Relaxed structures from a DFT study of F on O's site in amorphous InGaZnO4 of low density (5.53 g/cm³)

They can include metastable forms and reference structures, such as a clean host or a free molecule. Learned potentials proposed many of the starting structures, and made any amorphous part.

A periodic cell (FGa24In24O95Zn24, charge +1), relaxed in r2SCAN:
168
Lattice="13.157 0 0 0 13.157 0 0 0 13.157" pbc="T T T"
O 10.583 9.725 0.015
O 7.92 12.233 0.174
Zn 3.612 12.925 0.345
O 8.752 4.865 0.376
In 4.886 8.39 0.43
Zn 0.441 13.126 0.428
O 2.622 4.777 0.558
O 3.317 1.632 0.732
O 6.432 1.657 0.697
Ga 9.482 13.099 0.703
Zn 4.943 2.818 0.793
In 7.922 3.04 0.803
In 2.279 10.21 0.762
O 10.838 6.814 0.871
Zn 9.499 8.345 0.936
Ga 12.085 10.205 1.033
In 6.248 11.397 1.087
In 7 6.175 1.199
O 0.685 6.328 1.482
O 4.102 11.466 1.533
O 12.435 11.949 1.488
O 3.194 8.481 1.551
O 5.904 4.401 1.714
Ga 13.106 2.564 1.801
O 11.433 3.172 1.964
In 10.182 5.029 1.982
O 5.908 7.716 2.243
O 0.815 0.976 2.341
Ga 1.966 5.279 2.257
Zn 12.345 7.195 2.306
O 9.983 0.315 2.358
Zn 2.551 1.937 2.526
O 11.944 9.097 2.538
O 1.462 10.704 2.617
O 1.316 3.567 2.727
O 8.422 6.273 2.708
O 9.084 8.973 2.726
O 8.766 3.493 2.803
Zn 10.184 2.123 3.012
O 6.679 10.725 2.983
O 4.252 2.754 3.166
O 3.498 5.771 3.174
Ga 4.859 4.517 3.25
O 11.563 5.718 3.409
In 3.987 7.974 3.409
Zn 3.626 11.82 3.409
In 0.252 12.322 3.366
In 7.343 8.45 3.69
Ga 10.557 9.376 3.748
O 5.003 13.116 4.017
O 1.945 7.93 4.136
Zn 9.926 12.715 4.132
Ga 1.761 9.782 4.182
Ga 6.583 12.076 4.225
In 7.985 5.037 4.287
O 3.596 10.06 4.346
O 2.125 12.625 4.418
Ga 4.635 1.657 4.645
O 8 13.15 4.58
O 5.859 4.978 4.741
O 10.139 10.902 4.668
O 10.16 1.629 4.896
Zn 1.479 3.296 4.901
Ga 12.296 4.877 4.86
O 5.547 8.277 4.869
O 12.069 12.996 4.858
O 1.018 5.207 5.082
O 12.691 3.024 5.171
O 11.043 8.399 5.235
O 0.383 10.436 5.165
O 8.055 6.992 5.299
O 2.87 2.018 5.358
In 8.198 1.771 5.616
Ga 1.866 6.796 5.589
O 5.991 2.157 5.724
Ga 11.807 1.49 5.791
Zn 5.494 6.641 5.816
Zn 4.904 9.954 5.773
O 6.416 11.094 5.754
O 8.24 3.842 5.935
Ga 2.2 0.377 5.98
Zn 12.695 8.954 6.063
O 11.457 5.658 6.286
O 3.543 6.545 6.307
In 9.861 7.05 6.335
Zn 12.883 11.878 6.321
Zn 10.119 10.442 6.495
O 0.675 7.61 6.727
In 6.345 3.887 6.838
O 0.572 0.401 6.864
Zn 7.202 12.211 7.037
O 8.152 0.821 7.501
O 11.938 10.563 7.487
O 3.097 0.003 7.58
O 11.187 1.442 7.581
O 5.93 5.85 7.603
O 9.708 8.807 7.635
O 4.4 10.257 7.649
O 8.787 11.293 7.742
In 12.985 5.973 7.765
O 8.979 6.047 8.114
O 6.933 8.552 8.051
In 3.633 6.056 8.324
Ga 4.296 11.984 8.326
Zn 9.698 13.149 8.283
O 5.933 12.785 8.406
Ga 7.322 6.747 8.481
O 6.598 2.961 8.639
O 1.626 5.585 8.586
Ga 8.369 9.704 8.579
Ga 11.961 2.668 8.73
O 0.654 2.617 8.759
O 11.679 4.479 8.779
Zn 11.324 8.981 8.76
Ga 5.274 9.12 8.779
In 1.505 0.746 8.888
O 11.656 7.146 8.852
Ga 6.903 1.139 8.998
Ga 10.464 5.788 9.189
Zn 12.275 11.556 9.196
O 3.873 4.292 9.361
O 4.062 7.851 9.39
Zn 1.892 3.926 9.527
O 0.675 12.312 9.839
O 10.618 12.39 9.779
O 3.686 11.769 10.089
O 6.075 9.89 10.206
O 8.188 0.626 10.31
O 7.146 6.865 10.3
In 5.499 3.495 10.377
O 8.88 9.643 10.372
O 11.87 9.872 10.424
O 11.428 2.295 10.49
O 1.505 9.301 10.501
O 5.694 1.404 10.575
O 2.587 1.479 10.629
Zn 4.128 0.376 10.819
Ga 2.985 8.277 10.854
Zn 1.905 11.294 10.874
O 10.057 5.914 10.987
In 10.097 0.907 11.108
O 1.106 4.103 11.384
In 7.331 8.701 11.428
Ga 13.12 8.962 11.442
Zn 4.96 10.829 11.442
In 10.24 10.854 11.414
In 8.101 5.559 11.623
Zn 12.632 3.051 11.685
O 7.098 3.818 11.656
O 2.792 6.642 11.71
O 12.762 7.157 11.714
In 7.007 0.642 12.108
O 3.648 9.465 12.14
O 4.294 3.673 12.159
In 2.343 2.67 12.337
Ga 11.198 6.407 12.303
O 5.222 12.518 12.395
O 10.65 12.579 12.504
Ga 3.978 5.442 12.591
In 1.029 5.865 12.596
F 12.02 4.731 12.724
O 1.936 12.064 12.788
O 9.075 1.571 12.915
O 5.428 6.499 12.851
O 8.132 7.454 12.92
O 6.297 9.748 12.955
O 0.333 2.015 13.142
O 0.345 9.601 13.131

A periodic cell (FGa24In24O95Zn24, charge +1), relaxed in HSE06:
168
Lattice="13.157 0 0 0 13.157 0 0 0 13.157" pbc="T T T"
O 0.34 9.612 0
O 10.572 9.748 0.045
O 7.92 12.255 0.104
Zn 3.583 12.938 0.323
O 8.737 4.886 0.387
In 4.885 8.421 0.434
Zn 0.423 13.125 0.418
O 2.623 4.806 0.554
O 3.331 1.658 0.7
O 6.453 1.688 0.653
Zn 4.958 2.843 0.733
Ga 9.466 13.107 0.679
In 7.944 3.048 0.759
In 2.269 10.234 0.795
O 10.808 6.802 0.88
Zn 9.484 8.367 0.954
In 6.222 11.456 1.027
Ga 12.083 10.212 1.062
In 6.955 6.162 1.161
O 0.673 6.321 1.481
O 4.045 11.489 1.515
O 12.44 11.955 1.504
O 3.209 8.516 1.557
O 5.874 4.406 1.687
Ga 13.116 2.564 1.791
O 11.444 3.171 1.969
In 10.18 5.016 1.977
O 5.901 7.705 2.229
O 9.951 0.309 2.336
O 0.836 0.985 2.329
Ga 1.967 5.289 2.257
Zn 12.325 7.185 2.301
Zn 2.57 1.97 2.489
O 11.903 9.086 2.544
O 1.419 10.679 2.643
O 1.317 3.573 2.704
O 8.313 6.254 2.726
O 8.779 3.505 2.778
O 9.056 8.937 2.777
O 6.653 10.919 2.897
Zn 10.186 2.108 2.997
O 4.225 2.789 3.205
Ga 4.851 4.533 3.232
O 3.498 5.79 3.165
O 11.521 5.714 3.418
In 4.014 7.998 3.398
Zn 3.671 11.839 3.414
In 0.281 12.346 3.36
In 7.421 8.137 3.707
Ga 10.537 9.38 3.77
O 4.974 0.034 4.029
Zn 9.885 12.706 4.107
O 2.005 7.953 4.175
Ga 1.807 9.806 4.212
Ga 6.561 12.167 4.192
In 7.989 4.951 4.286
O 3.647 10.062 4.325
O 2.134 12.598 4.431
O 7.995 0.044 4.573
Ga 4.614 1.709 4.685
O 5.876 4.973 4.707
O 10.172 10.918 4.679
O 10.161 1.622 4.884
Zn 1.472 3.295 4.897
Ga 12.298 4.877 4.852
O 5.597 8.217 4.861
O 12.114 13.007 4.853
O 1.018 5.215 5.019
O 12.685 3.031 5.173
O 0.448 10.405 5.237
O 8.139 6.87 5.327
O 11.026 8.424 5.276
O 2.847 2.016 5.386
In 8.213 1.759 5.649
Ga 1.868 6.781 5.581
Zn 4.981 9.936 5.737
O 6.386 11.184 5.718
Ga 11.801 1.489 5.772
O 5.983 2.19 5.755
Zn 5.425 6.582 5.816
Ga 2.209 0.36 5.985
O 8.249 3.808 5.95
Zn 12.716 8.937 6.072
O 11.488 5.654 6.292
O 3.52 6.49 6.337
Zn 12.899 11.864 6.317
In 9.904 7.03 6.376
Zn 10.136 10.412 6.504
O 0.675 7.567 6.726
O 0.599 0.369 6.886
In 6.374 3.885 6.871
Zn 7.197 12.201 7.05
O 8.155 0.81 7.513
O 11.938 10.559 7.51
O 11.196 1.437 7.564
O 5.951 5.835 7.604
O 4.439 10.245 7.627
O 3.114 13.152 7.582
O 9.713 8.786 7.669
O 8.782 11.27 7.734
In 12.984 5.962 7.786
O 8.991 6.035 8.136
O 6.942 8.547 8.06
Ga 4.309 11.966 8.308
Zn 9.701 13.125 8.28
In 3.607 6.049 8.35
O 5.936 12.782 8.43
Ga 7.334 6.744 8.477
O 1.617 5.552 8.585
Ga 8.378 9.695 8.594
Ga 11.962 2.652 8.726
O 6.618 2.962 8.66
O 0.65 2.587 8.772
O 11.673 4.462 8.776
Zn 11.337 8.972 8.781
Ga 5.274 9.104 8.775
In 1.511 0.726 8.877
O 11.657 7.129 8.858
Ga 6.91 1.141 9.001
Ga 10.471 5.769 9.206
Zn 12.269 11.549 9.219
O 3.887 4.29 9.353
O 4.041 7.851 9.379
Zn 1.895 3.897 9.525
O 0.675 12.313 9.839
O 10.606 12.382 9.79
O 3.688 11.766 10.072
O 6.058 9.869 10.207
O 8.193 0.656 10.316
O 7.169 6.885 10.296
In 5.507 3.505 10.376
O 8.86 9.671 10.395
O 11.427 2.28 10.485
O 1.49 9.297 10.516
O 11.858 9.862 10.457
O 5.697 1.422 10.576
O 2.589 1.482 10.616
Zn 4.137 0.38 10.772
Ga 2.977 8.283 10.856
Zn 1.903 11.295 10.87
O 10.066 5.909 11.001
In 10.099 0.902 11.103
O 1.105 4.103 11.394
In 7.319 8.714 11.432
Zn 4.944 10.827 11.431
In 10.236 10.853 11.434
Ga 13.119 8.968 11.475
In 8.111 5.592 11.621
Zn 12.627 3.046 11.684
O 7.082 3.879 11.657
O 2.769 6.644 11.691
O 12.758 7.164 11.752
In 7.003 0.646 12.084
O 4.276 3.701 12.132
O 3.64 9.462 12.137
In 2.343 2.669 12.314
Ga 11.199 6.402 12.321
O 5.213 12.527 12.386
O 10.647 12.583 12.496
Ga 3.961 5.464 12.576
In 1.031 5.863 12.599
F 12.009 4.724 12.725
O 5.396 6.533 12.84
O 1.915 12.062 12.782
O 9.102 1.592 12.905
O 8.111 7.464 12.924
O 6.285 9.766 12.947
O 0.337 2.015 13.137

A periodic cell (FGa24In24O95Zn24, charge -1), relaxed in r2SCAN:
168
Lattice="13.157 0 0 0 13.157 0 0 0 13.157" pbc="T T T"
O 8.133 7.693 0.037
O 0.351 9.645 0.082
O 8.752 4.826 0.206
O 10.574 9.854 0.211
Zn 3.623 12.916 0.251
In 4.999 8.495 0.415
Zn 0.374 13.114 0.367
O 3.362 1.631 0.64
O 2.615 4.886 0.618
Ga 9.525 0.007 0.658
Zn 4.995 2.794 0.672
O 6.449 1.534 0.761
In 2.324 10.248 0.766
In 6.347 11.552 0.792
In 7.876 3.036 0.877
O 10.828 6.912 0.936
In 7.073 6.151 0.96
Zn 9.482 8.5 1.13
Ga 12.119 10.239 1.191
O 4.101 11.476 1.444
O 3.254 8.5 1.48
O 5.973 4.364 1.6
O 0.632 6.332 1.582
O 12.444 12.002 1.563
Ga 0.005 2.553 1.775
In 10.198 5.035 1.842
O 11.48 3.162 1.883
O 5.949 7.705 2.202
O 0.906 0.979 2.28
O 9.817 0.324 2.376
Zn 2.641 1.946 2.441
Ga 1.956 5.328 2.368
Zn 12.287 7.228 2.387
O 8.338 6.208 2.649
O 1.465 10.693 2.633
O 6.899 11.134 2.645
O 1.387 3.539 2.655
O 11.935 9.135 2.699
O 8.841 3.505 2.766
Zn 10.262 2.118 2.973
O 9.114 8.973 2.966
O 4.288 2.804 3.139
O 3.583 5.793 3.15
Ga 4.954 4.549 3.16
In 4.053 7.984 3.34
Zn 3.727 11.847 3.349
O 11.469 5.699 3.388
In 0.36 12.371 3.367
In 7.473 8.018 3.725
O 5.037 0.064 3.914
Ga 10.58 9.412 3.982
Ga 6.641 12.215 4.045
O 2.031 7.971 4.128
Ga 1.82 9.814 4.219
Zn 9.977 12.711 4.169
In 8.134 4.977 4.304
O 3.682 10.071 4.251
O 2.228 12.667 4.393
Ga 4.673 1.72 4.625
O 5.954 4.98 4.666
O 1.079 5.279 4.728
O 10.257 1.673 4.849
Zn 1.551 3.317 4.779
Ga 12.33 4.88 4.785
O 8.053 13.143 4.754
O 12.12 13.06 4.768
O 5.606 8.172 4.854
O 10.194 10.958 4.885
O 12.791 3.044 5.027
O 8.282 6.846 5.331
O 0.521 10.457 5.298
O 2.921 2.069 5.365
Ga 1.818 6.813 5.536
O 11.059 8.468 5.489
O 6.387 11.142 5.512
In 8.36 1.785 5.694
O 6.037 2.156 5.721
Zn 4.998 9.907 5.676
Ga 11.92 1.558 5.779
Zn 5.371 6.553 5.808
Ga 2.212 0.427 5.955
O 8.296 3.818 5.978
O 11.54 5.526 6.276
O 3.46 6.464 6.307
Zn 12.8 11.954 6.28
Zn 12.716 9.102 6.35
In 9.974 7.057 6.611
O 0.648 7.573 6.707
Zn 10.056 10.362 6.733
O 0.548 0.52 6.769
In 6.374 3.886 6.803
Zn 7.154 12.277 6.801
O 11.916 10.699 7.446
O 8.148 0.829 7.527
O 11.238 1.691 7.493
O 4.412 10.249 7.54
O 5.816 5.766 7.595
O 3.006 13.129 7.584
In 12.892 6.025 7.844
O 8.496 11.252 7.809
O 6.772 8.367 7.948
O 9.463 8.847 7.878
O 8.865 5.937 8.101
Ga 4.275 11.97 8.235
O 5.876 12.839 8.22
In 3.569 6.046 8.336
Ga 7.231 6.632 8.532
O 11.286 7.115 8.51
Zn 9.285 12.871 8.603
Ga 11.966 2.783 8.727
O 6.574 3.02 8.654
O 1.552 5.678 8.672
Ga 5.202 9.058 8.685
Ga 8.013 9.72 8.714
O 0.672 2.669 8.768
In 1.384 0.743 8.862
Ga 6.825 1.173 8.898
O 11.721 4.58 9.024
Zn 12.175 11.347 9.25
O 3.781 4.287 9.389
Ga 10.248 5.681 9.382
O 3.978 7.873 9.379
Zn 1.8 4.007 9.582
Zn 10.567 8.566 9.571
O 0.608 12.243 9.758
O 10.538 12.3 9.892
O 6.292 9.855 9.952
O 3.746 11.68 10.023
O 8.209 0.709 10.215
O 5.618 1.364 10.449
In 5.405 3.472 10.375
O 7.129 6.592 10.366
O 11.512 2.252 10.478
O 1.474 9.356 10.55
O 8.902 9.621 10.458
O 2.529 1.389 10.635
O 11.742 9.835 10.59
Zn 4.088 0.307 10.755
Zn 1.911 11.335 10.821
O 10.09 6.956 10.877
Ga 2.948 8.305 10.882
In 10.15 0.925 11.101
In 8.515 4.647 11.133
Zn 5.128 10.765 11.286
In 7.455 8.401 11.414
O 1.055 4.159 11.466
Ga 13.116 9.052 11.537
In 10.119 10.941 11.627
Zn 12.549 3.163 11.725
O 2.736 6.667 11.701
O 6.987 3.405 11.786
O 12.81 7.244 11.805
In 7.041 0.854 12.005
O 3.717 9.501 12.073
O 4.224 3.726 12.151
In 2.298 2.655 12.291
Ga 11.113 6.701 12.317
O 5.284 12.535 12.284
F 11.739 4.867 12.557
Ga 3.934 5.513 12.618
O 10.843 12.715 12.564
In 1.005 5.925 12.689
O 6.336 9.811 12.71
O 1.913 12.083 12.736
O 5.391 6.566 12.811
O 9.102 1.648 12.893
O 8.125 12.24 12.956
O 0.312 2.023 13.104

A periodic cell (FGa24In24O95Zn24, charge -1), relaxed in HSE06:
168
Lattice="13.157 0 0 0 13.157 0 0 0 13.157" pbc="T T T"
O 8.124 7.699 0.032
O 0.36 9.661 0.084
O 8.767 4.836 0.203
O 10.591 9.853 0.207
Zn 3.625 12.929 0.264
In 4.986 8.473 0.414
Zn 0.415 13.125 0.385
O 3.365 1.656 0.622
Zn 4.997 2.839 0.617
O 2.633 4.902 0.606
Ga 9.472 -0.001 0.663
O 6.444 1.59 0.724
In 7.878 3.059 0.834
In 2.321 10.262 0.796
In 6.3 11.517 0.831
In 7.075 6.153 0.943
O 10.825 6.894 0.923
Zn 9.491 8.497 1.124
Ga 12.128 10.247 1.197
O 3.267 8.535 1.495
O 4.083 11.493 1.466
O 5.959 4.389 1.583
O 0.65 6.336 1.557
O 12.466 12.009 1.557
Ga 0.009 2.563 1.771
In 10.194 5.029 1.843
O 11.482 3.155 1.882
O 5.943 7.698 2.199
O 0.922 0.997 2.276
Ga 1.974 5.337 2.337
O 9.818 0.315 2.365
Zn 2.655 1.996 2.415
Zn 12.289 7.218 2.36
O 1.381 3.563 2.645
O 8.323 6.19 2.638
O 8.833 3.509 2.738
O 11.914 9.129 2.688
O 1.443 10.691 2.651
O 6.854 11.161 2.685
Zn 10.242 2.112 2.958
O 9.099 8.958 2.966
Ga 4.955 4.574 3.145
O 3.58 5.812 3.141
O 4.27 2.846 3.172
In 4.058 7.999 3.344
O 11.482 5.686 3.366
Zn 3.736 11.859 3.382
In 0.371 12.396 3.359
In 7.474 7.979 3.709
O 5.019 0.117 3.904
Ga 10.565 9.41 3.975
O 2.054 7.978 4.149
Ga 6.608 12.262 4.065
Ga 1.827 9.82 4.232
Zn 9.944 12.708 4.159
In 8.12 4.96 4.289
O 3.684 10.072 4.256
O 2.216 12.654 4.412
Ga 4.661 1.758 4.644
O 5.963 4.992 4.641
O 8.035 0.01 4.757
O 10.244 1.654 4.84
Zn 1.545 3.33 4.791
Ga 12.331 4.882 4.775
O 1.073 5.279 4.769
O 5.618 8.168 4.846
O 12.15 13.07 4.767
O 10.187 10.959 4.869
O 12.78 3.046 5.015
O 8.307 6.824 5.303
O 0.544 10.437 5.331
O 2.904 2.065 5.375
Ga 1.824 6.814 5.545
O 11.034 8.49 5.502
O 6.298 11.232 5.543
In 8.373 1.774 5.725
O 6.017 2.178 5.749
Zn 5.007 9.896 5.68
Ga 11.907 1.562 5.758
Zn 5.37 6.538 5.798
Ga 2.217 0.421 5.965
O 8.288 3.801 5.954
O 11.535 5.535 6.255
O 3.466 6.469 6.317
Zn 12.822 11.947 6.271
Zn 12.717 9.094 6.359
In 9.975 7.047 6.603
O 0.645 7.561 6.712
Zn 10.07 10.34 6.722
O 0.571 0.495 6.796
In 6.399 3.884 6.826
Zn 7.136 12.284 6.841
O 11.913 10.706 7.444
O 8.148 0.823 7.55
O 11.249 1.7 7.471
O 5.841 5.76 7.587
O 4.426 10.235 7.558
O 3.027 13.123 7.587
In 12.885 6.009 7.822
O 8.486 11.231 7.805
O 9.471 8.835 7.891
O 6.779 8.376 7.953
O 8.868 5.938 8.089
Ga 4.282 11.955 8.237
In 3.559 6.042 8.33
O 5.874 12.841 8.279
Ga 7.244 6.642 8.526
O 11.29 7.093 8.489
O 1.549 5.636 8.616
Zn 9.259 12.826 8.632
Ga 11.964 2.763 8.729
O 6.581 3.011 8.666
Ga 5.21 9.046 8.701
Ga 8.028 9.704 8.721
O 0.663 2.628 8.812
In 1.401 0.72 8.86
Ga 6.834 1.175 8.929
O 11.718 4.562 8.993
Zn 12.192 11.347 9.241
O 3.797 4.293 9.371
Ga 10.252 5.664 9.368
O 3.974 7.861 9.368
Zn 1.805 3.992 9.56
Zn 10.584 8.54 9.566
O 0.619 12.241 9.768
O 10.552 12.295 9.9
O 6.29 9.833 9.975
O 3.753 11.674 10.024
O 8.205 0.68 10.24
In 5.412 3.483 10.369
O 7.145 6.64 10.354
O 5.646 1.385 10.492
O 11.48 2.247 10.481
O 8.901 9.632 10.47
O 2.549 1.37 10.627
O 1.482 9.348 10.556
O 11.768 9.814 10.582
Zn 4.121 0.302 10.734
Zn 1.924 11.329 10.826
O 10.134 6.957 10.864
Ga 2.955 8.3 10.875
In 10.138 0.912 11.11
In 8.515 4.68 11.12
Zn 5.119 10.752 11.302
In 7.453 8.424 11.422
O 1.066 4.146 11.462
Ga 13.135 9.043 11.55
In 10.176 10.906 11.603
Zn 12.554 3.147 11.71
O 2.737 6.66 11.684
O 6.955 3.531 11.785
O 12.83 7.243 11.833
In 7.027 0.792 12.031
O 4.196 3.735 12.115
O 3.721 9.477 12.073
In 2.299 2.635 12.26
Ga 11.13 6.685 12.311
O 5.265 12.522 12.299
F 11.754 4.859 12.537
Ga 3.938 5.515 12.592
O 10.763 12.685 12.563
In 1.022 5.911 12.675
O 6.318 9.801 12.74
O 1.929 12.076 12.749
O 5.387 6.567 12.806
O 9.078 1.639 12.881
O 8.038 12.261 13.028
O 0.324 2.026 13.102
